Relaxed structures: P4/nmm ThOTe(001) on I-42d CuInSe2(101)

7 cells of ThOTe(001) on 3 of CuInSe2(101), with [110] along [010]; the film is strained by −0.9% and −4.8% in the plane and +6.3% along its normal. The learned potential PET-MAD placed the film on the substrate, for up to three pairs of terminations. DFT then relaxed up to 6 Å on each side of the interface, with the rest of the substrate held and the rest of the film rigid, and the same atoms of each slab alone.

The interface (30 Cu, 30 In, 42 O, 60 Se, 42 Te and 42 Th atoms), relaxed in r2SCAN+rVV10:
246
Lattice="5.7861 0 0 -2.893 19.4621 0 0 0 64" pbc="T T F"
Se 1.385 5.8 7.133
Se -1.508 12.288 7.133
Se 1.385 18.775 7.133
Se 4.601 3.359 8.301
Se 1.708 9.846 8.301
Se -1.185 16.334 8.301
In 3.33 1.174 8.509
In 0.437 7.661 8.509
In 3.33 14.148 8.509
In 2.916 5.156 9.076
In 0.023 11.643 9.076
In 2.916 18.131 9.076
Se 1.321 0.78 10.037
Se 4.214 7.267 10.037
Se 1.321 13.754 10.037
Cu -0.144 2.715 10.358
Cu 2.749 9.202 10.358
Cu -0.144 15.69 10.358
Se 1.292 4.567 11.071
Se -1.601 11.055 11.071
Se 1.292 17.542 11.071
Cu 2.911 0.029 11.7
Cu 0.018 6.517 11.7
Cu 2.911 13.004 11.7
Se 4.328 1.921 12.227
Se 1.434 8.408 12.227
Se -1.458 14.896 12.227
In 2.893 3.944 13.022
In 0 10.431 13.022
In 2.893 16.919 13.022
Se 4.514 5.888 13.669
Se 1.621 12.376 13.669
Se -1.272 18.863 13.669
In 0 1.345 14.317
In 2.893 7.833 14.317
In 0 14.32 14.317
Se 1.446 3.367 15.121
Se -1.446 9.855 15.121
Se 1.446 16.342 15.121
Cu 0 5.234 15.611
Cu 2.893 11.721 15.611
Cu 0 18.209 15.611
Se 4.165 0.691 16.259
Se 1.272 7.178 16.259
Se -1.621 13.666 16.259
Cu 2.893 2.635 16.906
Cu 0 9.123 16.906
Cu 2.893 15.61 16.906
Se 4.34 4.502 17.397
Se 1.446 10.989 17.397
Se -1.446 17.476 17.397
In 0 0.037 18.201
In 2.893 6.524 18.201
In 0 13.011 18.201
Se 1.621 1.981 18.848
Se 4.514 8.469 18.848
Se 1.621 14.956 18.848
In 0 3.925 19.496
In 2.893 10.413 19.496
In 0 16.9 19.496
Se 1.446 5.948 20.299
Se -1.446 12.435 20.299
Se 1.446 18.922 20.299
Cu 2.893 1.327 20.79
Cu 0 7.814 20.79
Cu 2.893 14.302 20.79
Se 4.165 3.271 21.438
Se 1.272 9.759 21.438
Se -1.621 16.246 21.438
Cu 2.893 5.216 22.085
Cu 0 11.703 22.085
Cu 2.893 18.19 22.085
Se 1.446 0.595 22.576
Se 4.34 7.082 22.576
Se 1.446 13.569 22.576
In 0 2.617 23.38
In 2.893 9.104 23.38
In 0 15.592 23.38
Se 1.621 4.561 24.027
Se -1.272 11.049 24.027
Se 1.621 17.536 24.027
In 2.893 0.018 24.674
In 0 6.506 24.674
In 2.893 12.993 24.674
Se 4.34 2.041 25.478
Se 1.446 8.528 25.478
Se -1.446 15.015 25.478
Cu 2.893 3.907 25.969
Cu 0 10.395 25.969
Cu 2.893 16.882 25.969
Se 4.165 5.851 26.617
Se 1.272 12.339 26.617
Se -1.621 18.826 26.617
Cu 2.916 7.801 27.234
Cu 0.011 14.283 27.244
Cu -0.013 1.298 27.261
Se 1.412 3.18 27.705
Se 4.326 9.678 27.741
Se 1.445 16.156 27.733
In -0.053 5.138 28.58
In 2.875 11.671 28.576
In -0.014 18.148 28.563
Se 1.519 7.169 29.087
Se 4.415 0.688 29.155
Se -1.287 13.649 29.165
In 2.864 15.607 29.846
In 2.732 2.589 29.881
In -0.08 9.086 29.886
Se 4.167 4.676 30.63
Cu 0.291 0.201 30.703
Cu 3.171 6.874 30.667
Se 1.362 11.168 30.678
Se -1.433 17.603 30.709
Cu 0.36 13.491 30.791
Cu 2.907 9.685 31.449
Se 1.264 1.952 31.851
Se 4.523 8.208 31.978
Se 1.742 14.879 31.997
Cu -0.108 16.232 32.05
Cu -0.203 3.7 32.22
Te -0.542 4.631 34.659
Te 2.3 7.442 34.743
Te -0.617 15.803 34.693
Te 2.328 18.579 34.71
Te -0.555 10.266 34.795
Te 2.33 12.963 34.808
Te 2.381 1.883 34.894
Th 5.234 1.874 36.419
Th 2.333 4.666 36.401
Th -0.567 7.453 36.373
Th 2.325 10.221 36.412
Th -0.571 13.004 36.409
Th 2.319 15.792 36.377
Th -0.564 18.564 36.399
O 0.88 0.479 37.73
O 3.796 0.477 37.742
O 0.879 3.292 37.721
O 3.805 3.296 37.729
O 0.87 6.049 37.691
O 3.787 6.051 37.682
O 0.874 8.823 37.715
O 3.775 8.823 37.709
O 0.878 11.618 37.742
O 3.776 11.616 37.741
O -2.015 14.411 37.704
O 0.868 14.412 37.698
O -2.019 17.17 37.699
O 0.873 17.167 37.691
Th 2.337 1.885 39.023
Th 2.326 7.443 39.031
Th -0.567 10.225 39.044
Th 2.325 13.008 39.033
Th -0.571 15.786 39.044
Th -0.561 4.667 39.057
Th 2.329 18.561 39.052
Te 5.222 1.884 40.623
Te 2.329 4.664 40.623
Te -0.565 7.445 40.623
Te 2.329 10.225 40.623
Te -0.565 13.005 40.623
Te 2.329 15.786 40.623
Te -0.565 18.566 40.623
Te 2.326 1.883 42.975
Te -0.567 4.664 42.975
Te 2.326 7.444 42.975
Te -0.567 10.224 42.975
Te 2.326 13.005 42.975
Te -0.567 15.785 42.975
Te 2.326 18.565 42.975
Th 5.22 1.882 44.551
Th 2.326 4.662 44.551
Th -0.567 7.443 44.551
Th 2.326 10.223 44.551
Th -0.567 13.003 44.551
Th 2.326 15.784 44.551
Th -0.567 18.564 44.551
O 0.88 0.495 45.873
O 3.775 0.493 45.871
O 0.882 3.274 45.871
O 3.773 3.275 45.873
O 0.88 6.055 45.873
O 3.775 6.054 45.871
O 0.882 8.834 45.871
O 3.773 8.836 45.873
O 0.88 11.616 45.873
O 3.775 11.615 45.871
O -2.013 14.396 45.873
O 0.882 14.395 45.871
O -2.011 17.175 45.871
O 0.88 17.177 45.873
Th 2.329 1.885 47.194
Th -0.564 4.665 47.194
Th 2.329 7.445 47.194
Th -0.564 10.225 47.194
Th 2.329 13.006 47.194
Th -0.564 15.786 47.194
Th 2.329 18.566 47.194
Te 5.222 1.884 48.77
Te 2.329 4.664 48.77
Te -0.565 7.445 48.77
Te 2.329 10.225 48.77
Te -0.565 13.005 48.77
Te 2.329 15.786 48.77
Te -0.565 18.566 48.77
Te 2.326 1.883 51.121
Te -0.567 4.664 51.121
Te 2.326 7.444 51.121
Te -0.567 10.224 51.121
Te 2.326 13.005 51.121
Te -0.567 15.785 51.121
Te 2.326 18.565 51.121
Th 5.218 1.883 52.702
Th 2.325 4.663 52.702
Th -0.568 7.443 52.702
Th 2.325 10.223 52.702
Th -0.568 13.004 52.702
Th 2.325 15.784 52.702
Th -0.568 18.564 52.702
O 0.879 0.493 54.014
O 3.774 0.494 54.013
O 0.881 3.275 54.013
O 3.772 3.273 54.014
O 0.879 6.054 54.014
O 3.774 6.055 54.013
O 0.881 8.835 54.013
O 3.772 8.834 54.014
O 0.88 11.614 54.014
O 3.774 11.616 54.013
O -2.014 14.395 54.014
O 0.881 14.396 54.013
O -2.012 17.176 54.013
O 0.879 17.175 54.014
Th 2.324 1.885 55.322
Th -0.569 4.665 55.322
Th 2.324 7.445 55.322
Th -0.569 10.226 55.322
Th 2.324 13.006 55.322
Th -0.569 15.786 55.322
Th 2.324 18.567 55.322
Te 5.219 1.883 56.929
Te 2.326 4.663 56.929
Te -0.567 7.444 56.929
Te 2.326 10.224 56.929
Te -0.567 13.004 56.929
Te 2.326 15.785 56.929
Te -0.567 18.565 56.929

The strained slab of P4/nmm ThOTe(001) alone (42 O, 42 Te and 42 Th atoms), relaxed in r2SCAN+rVV10:
126
Lattice="5.7861 0 0 -2.893 19.4621 0 0 0 35.84" pbc="T T F"
Te 2.313 1.892 6.797
Te -0.58 4.672 6.796
Te 2.313 7.453 6.797
Te -0.58 10.233 6.797
Te 2.313 13.013 6.797
Te -0.58 15.793 6.797
Te 2.313 18.574 6.797
Th 5.205 1.892 8.444
Th 2.312 4.672 8.445
Th -0.581 7.452 8.444
Th 2.312 10.233 8.444
Th -0.581 13.013 8.445
Th 2.312 15.793 8.444
Th -0.581 18.573 8.445
O 0.867 0.502 9.767
O 3.76 0.502 9.767
O 0.867 3.282 9.767
O 3.76 3.282 9.767
O 0.867 6.062 9.767
O 3.76 6.062 9.767
O 0.867 8.842 9.767
O 3.76 8.842 9.767
O 0.868 11.623 9.767
O 3.76 11.623 9.767
O -2.026 14.403 9.767
O 0.867 14.403 9.767
O -2.026 17.183 9.767
O 0.867 17.183 9.767
Th 2.313 1.891 11.093
Th -0.58 4.671 11.093
Th 2.313 7.452 11.092
Th -0.58 10.232 11.092
Th 2.313 13.012 11.093
Th -0.58 15.793 11.093
Th 2.313 18.573 11.092
Te 5.206 1.891 12.672
Te 2.313 4.672 12.672
Te -0.58 7.452 12.672
Te 2.313 10.232 12.672
Te -0.58 13.013 12.672
Te 2.313 15.793 12.672
Te -0.58 18.573 12.672
Te 2.31 1.891 15.024
Te -0.583 4.671 15.024
Te 2.311 7.451 15.024
Te -0.582 10.232 15.024
Te 2.31 13.012 15.024
Te -0.583 15.792 15.024
Te 2.31 18.573 15.024
Th 5.204 1.889 16.601
Th 2.311 4.67 16.601
Th -0.582 7.45 16.601
Th 2.311 10.23 16.601
Th -0.582 13.011 16.601
Th 2.311 15.791 16.601
Th -0.582 18.571 16.601
O 0.865 0.502 17.923
O 3.76 0.501 17.92
O 0.867 3.281 17.92
O 3.758 3.282 17.923
O 0.865 6.063 17.923
O 3.76 6.061 17.92
O 0.867 8.842 17.92
O 3.758 8.843 17.923
O 0.865 11.623 17.923
O 3.76 11.622 17.92
O -2.028 14.404 17.923
O 0.867 14.402 17.92
O -2.026 17.183 17.92
O 0.865 17.184 17.923
Th 2.314 1.892 19.244
Th -0.579 4.672 19.244
Th 2.314 7.452 19.244
Th -0.579 10.233 19.244
Th 2.314 13.013 19.244
Th -0.579 15.793 19.244
Th 2.314 18.574 19.244
Te 5.206 1.891 20.819
Te 2.313 4.672 20.819
Te -0.58 7.452 20.819
Te 2.313 10.232 20.819
Te -0.58 13.013 20.819
Te 2.313 15.793 20.819
Te -0.58 18.573 20.819
Te 2.31 1.891 23.171
Te -0.583 4.671 23.171
Te 2.311 7.451 23.171
Te -0.582 10.232 23.171
Te 2.31 13.012 23.171
Te -0.583 15.792 23.171
Te 2.31 18.573 23.171
Th 5.203 1.89 24.751
Th 2.31 4.67 24.751
Th -0.583 7.451 24.751
Th 2.31 10.231 24.751
Th -0.583 13.011 24.751
Th 2.31 15.791 24.751
Th -0.583 18.572 24.751
O 0.864 0.5 26.064
O 3.759 0.502 26.062
O 0.866 3.282 26.062
O 3.757 3.281 26.064
O 0.864 6.061 26.064
O 3.759 6.062 26.062
O 0.866 8.843 26.062
O 3.757 8.841 26.064
O 0.864 11.622 26.064
O 3.759 11.623 26.062
O -2.029 14.402 26.064
O 0.866 14.403 26.062
O -2.027 17.184 26.062
O 0.864 17.182 26.064
Th 2.309 1.892 27.372
Th -0.584 4.673 27.372
Th 2.309 7.453 27.372
Th -0.584 10.233 27.372
Th 2.309 13.013 27.372
Th -0.584 15.794 27.372
Th 2.309 18.574 27.372
Te 5.203 1.89 28.978
Te 2.311 4.671 28.978
Te -0.583 7.451 28.978
Te 2.31 10.231 28.978
Te -0.583 13.012 28.978
Te 2.311 15.792 28.978
Te -0.582 18.572 28.978

The interface (30 Cu, 30 In, 42 O, 60 Se, 42 Te and 42 Th atoms), relaxed in r2SCAN+rVV10:
246
Lattice="5.7861 0 0 -2.893 19.4621 0 0 0 64" pbc="T T F"
Se 1.609 2.059 6.898
Se 4.502 8.546 6.898
Se 1.609 15.033 6.898
Cu 0.001 0.679 7.671
Cu 2.894 7.167 7.671
Cu 0.001 13.654 7.671
Cu 0.295 3.376 8.266
Cu 3.188 9.863 8.266
Cu 0.295 16.351 8.266
Se 1.304 5.729 8.445
Se -1.589 12.217 8.445
Se 1.304 18.704 8.445
In 2.776 1.387 9.09
In -0.118 7.874 9.09
In 2.775 14.361 9.09
Se 4.431 3.284 9.904
Se 1.538 9.772 9.904
Se -1.355 16.259 9.904
In 2.871 5.309 10.493
In -0.022 11.796 10.493
In 2.871 18.284 10.493
Se 1.455 0.802 11.296
Se 4.348 7.289 11.296
Se 1.455 13.777 11.296
Cu 0 2.654 11.788
Cu 2.893 9.141 11.788
Cu 0 15.628 11.788
Se 1.272 4.598 12.435
Se -1.621 11.085 12.435
Se 1.272 17.573 12.435
Cu 2.893 0.055 13.082
Cu 0 6.542 13.082
Cu 2.893 13.03 13.082
Se 4.34 1.921 13.573
Se 1.446 8.409 13.573
Se -1.446 14.896 13.573
In 2.893 3.944 14.377
In 0 10.431 14.377
In 2.893 16.919 14.377
Se 4.514 5.888 15.024
Se 1.621 12.376 15.024
Se -1.272 18.863 15.024
In 0 1.345 15.672
In 2.893 7.833 15.672
In 0 14.32 15.672
Se 1.446 3.367 16.476
Se -1.446 9.855 16.476
Se 1.446 16.342 16.476
Cu 0 5.234 16.966
Cu 2.893 11.721 16.966
Cu 0 18.209 16.966
Se 4.165 0.691 17.614
Se 1.272 7.178 17.614
Se -1.621 13.666 17.614
Cu 2.893 2.635 18.261
Cu 0 9.123 18.261
Cu 2.893 15.61 18.261
Se 4.34 4.502 18.752
Se 1.446 10.989 18.752
Se -1.446 17.476 18.752
In 0 0.037 19.556
In 2.893 6.524 19.556
In 0 13.011 19.556
Se 1.621 1.981 20.203
Se 4.514 8.469 20.203
Se 1.621 14.956 20.203
In 0 3.925 20.851
In 2.893 10.413 20.851
In 0 16.9 20.851
Se 1.446 5.948 21.654
Se -1.446 12.435 21.654
Se 1.446 18.922 21.654
Cu 2.893 1.327 22.145
Cu 0 7.814 22.145
Cu 2.893 14.302 22.145
Se 4.165 3.271 22.793
Se 1.272 9.759 22.793
Se -1.621 16.246 22.793
Cu 2.893 5.216 23.44
Cu 0 11.703 23.44
Cu 2.893 18.19 23.44
Se 1.446 0.595 23.931
Se 4.34 7.082 23.931
Se 1.446 13.569 23.931
In 0 2.617 24.735
In 2.893 9.104 24.735
In 0 15.592 24.735
Se 1.621 4.561 25.382
Se -1.272 11.049 25.382
Se 1.621 17.536 25.382
In 2.893 0.018 26.029
In 0 6.506 26.029
In 2.893 12.993 26.029
Se 4.314 2.043 26.828
Se 1.439 8.524 26.836
Se -1.446 15.005 26.837
Cu 2.898 16.887 27.343
Cu 2.867 3.92 27.367
Cu -0.002 10.403 27.352
Se 4.16 5.871 27.959
Se 1.299 12.344 27.979
Se -1.6 18.832 27.963
Cu -0.144 1.199 28.668
Cu 2.751 7.713 28.712
Cu -0.118 14.189 28.695
Se 1.264 3.166 29.006
Se 4.224 9.652 29.034
Se 1.345 16.124 29.023
In 0.059 18.256 29.93
In -0.024 5.287 29.962
In 2.949 11.785 29.96
In 3.231 2.724 30.569
In 0.416 9.264 30.607
In 3.34 15.739 30.575
Se 4.61 0.601 30.74
Se 1.679 7.065 30.754
Se -1.143 13.571 30.765
Se 4.126 4.68 31.834
Se -1.531 17.691 31.845
Se 1.476 11.112 31.931
Te 2.728 1.91 34.921
Te 2.731 7.464 34.945
Te 2.724 13.038 34.947
Te -0.128 4.693 35.011
Te -0.197 10.236 34.971
Te -0.163 15.798 34.962
Te 2.704 18.593 34.976
Th -0.165 1.908 36.602
Th 2.732 4.69 36.609
Th -0.165 7.467 36.61
Th 2.721 10.245 36.596
Th -0.171 13.028 36.599
Th 2.722 15.806 36.605
Th -0.17 18.589 36.599
O 1.281 0.519 37.916
O 4.166 0.52 37.92
O 1.292 3.29 37.929
O 4.174 3.291 37.921
O 1.292 6.081 37.937
O 4.175 6.08 37.93
O 1.278 8.859 37.921
O 4.167 8.858 37.927
O -1.621 11.638 37.92
O 1.275 11.637 37.915
O -1.616 14.416 37.923
O 1.279 14.415 37.926
O -1.615 17.199 37.922
O 1.274 17.198 37.926
Th -0.162 4.687 39.243
Th -0.171 10.248 39.244
Th 2.723 13.026 39.247
Th -0.169 15.807 39.246
Th 2.723 18.588 39.243
Th 2.727 1.906 39.255
Th 2.727 7.469 39.255
Te -0.168 1.907 40.834
Te 2.725 4.687 40.834
Te -0.168 7.467 40.834
Te 2.725 10.247 40.834
Te -0.168 13.028 40.834
Te 2.725 15.808 40.834
Te -0.168 18.588 40.834
Te 2.722 1.906 43.186
Te -0.171 4.686 43.186
Te 2.722 7.467 43.186
Te -0.171 10.247 43.186
Te 2.722 13.027 43.186
Te -0.171 15.807 43.186
Te 2.722 18.588 43.186
Th -0.17 1.905 44.763
Th 2.723 4.685 44.763
Th -0.17 7.465 44.763
Th 2.723 10.246 44.763
Th -0.17 13.026 44.763
Th 2.723 15.806 44.763
Th -0.17 18.587 44.763
O 1.277 0.517 46.084
O 4.172 0.516 46.082
O 1.278 3.296 46.082
O 4.17 3.298 46.084
O 1.277 6.078 46.084
O 4.172 6.077 46.082
O 1.278 8.857 46.082
O 4.17 8.858 46.084
O -1.615 11.637 46.082
O 1.277 11.639 46.084
O -1.616 14.419 46.084
O 1.278 14.418 46.082
O -1.615 17.198 46.082
O 1.277 17.199 46.084
Th 2.726 1.907 47.406
Th -0.167 4.687 47.406
Th 2.726 7.468 47.406
Th -0.167 10.248 47.406
Th 2.726 13.028 47.406
Th -0.167 15.809 47.406
Th 2.726 18.589 47.406
Te -0.168 1.907 48.981
Te 2.725 4.687 48.981
Te -0.168 7.467 48.981
Te 2.725 10.247 48.981
Te -0.168 13.028 48.981
Te 2.725 15.808 48.981
Te -0.168 18.588 48.981
Te 2.722 1.906 51.333
Te -0.171 4.686 51.333
Te 2.722 7.467 51.333
Te -0.171 10.247 51.333
Te 2.722 13.027 51.333
Te -0.171 15.807 51.333
Te 2.722 18.588 51.333
Th -0.171 1.905 52.913
Th 2.722 4.686 52.913
Th -0.171 7.466 52.913
Th 2.722 10.246 52.913
Th -0.171 13.026 52.913
Th 2.722 15.807 52.913
Th -0.171 18.587 52.913
O 1.276 0.516 54.225
O 4.171 0.517 54.224
O 1.278 3.297 54.224
O 4.169 3.296 54.225
O 1.276 6.076 54.225
O 4.171 6.078 54.224
O 1.278 8.858 54.224
O 4.169 8.857 54.225
O -1.615 11.638 54.224
O 1.276 11.637 54.225
O -1.617 14.417 54.225
O 1.278 14.418 54.224
O -1.615 17.199 54.224
O 1.276 17.198 54.225
Th 2.721 1.907 55.533
Th -0.172 4.688 55.533
Th 2.721 7.468 55.533
Th -0.172 10.248 55.533
Th 2.721 13.029 55.533
Th -0.172 15.809 55.533
Th 2.721 18.589 55.533
Te -0.171 1.906 57.14
Te 2.722 4.686 57.14
Te -0.171 7.466 57.14
Te 2.722 10.247 57.14
Te -0.171 13.027 57.14
Te 2.722 15.807 57.14
Te -0.171 18.587 57.14
